Relaxed surfaces of TiSnTe (P4/nmm)

Miller indices refer to the conventional cell with roughly a = 4.0 Å, c = 8.3 Å. A slab's termination, or an adsorbate's site, needn't be the most stable one. Unless it was free, the lattice is the bulk crystal's, which may come from another functional.

A (001) slab (4 Sn, 4 Te and 4 Ti atoms), relaxed in RPBE:
12
Lattice="4.0727 0 0 0 4.0727 0 0 0 29.5726" pbc="T T F"
Te 3.054 3.054 7.261
Ti 1.018 1.018 8.364
Sn 3.054 1.018 10.561
Sn 1.018 3.054 10.561
Ti 3.054 3.054 12.802
Te 1.018 1.018 13.773
Te 3.054 3.054 15.8
Ti 1.018 1.018 16.771
Sn 3.054 1.018 19.012
Sn 1.018 3.054 19.012
Ti 3.054 3.054 21.208
Te 1.018 1.018 22.311

A (001) slab with Cl added as an adsorbate (1 Cl, 16 Sn, 16 Te and 16 Ti atoms), relaxed in RPBE with the first 24 atoms held:
49
Lattice="8.1453 0 0 0 8.1453 0 0 0 29.5726" pbc="T T F"
Te 3.054 3.054 6.011
Te 7.127 3.054 6.011
Te 3.054 7.127 6.011
Te 7.127 7.127 6.011
Ti 1.018 1.018 7.114
Ti 5.091 1.018 7.114
Ti 1.018 5.091 7.114
Ti 5.091 5.091 7.114
Sn 3.054 1.018 9.311
Sn 7.127 1.018 9.311
Sn 1.018 3.054 9.311
Sn 5.091 3.054 9.311
Sn 3.054 5.091 9.311
Sn 7.127 5.091 9.311
Sn 1.018 7.127 9.311
Sn 5.091 7.127 9.311
Ti 3.054 3.054 11.552
Ti 7.127 3.054 11.552
Ti 3.054 7.127 11.552
Ti 7.127 7.127 11.552
Te 1.018 1.018 12.523
Te 5.091 1.018 12.523
Te 1.018 5.091 12.523
Te 5.091 5.091 12.523
Te 3.054 3.054 14.551
Te 7.127 3.054 14.553
Te 3.053 7.127 14.553
Te 7.128 7.127 14.55
Ti 0.995 1.04 15.521
Ti 5.112 1.041 15.521
Ti 0.995 5.069 15.521
Ti 5.112 5.068 15.521
Sn 3.052 1.026 17.72
Sn 3.052 5.083 17.72
Sn 1.006 7.127 17.724
Sn 5.098 7.127 17.717
Sn 7.125 1.027 17.825
Sn 1.009 3.054 17.825
Sn 5.095 3.054 17.822
Sn 7.125 5.082 17.825
Ti 3.051 7.127 19.908
Ti 3.045 3.054 19.978
Ti 7.113 7.127 19.979
Ti 7.123 3.054 20.171
Te 1.143 0.895 21.03
Te 4.962 0.891 21.037
Te 1.143 5.214 21.03
Te 4.962 5.218 21.037
Cl 7.123 3.054 22.523
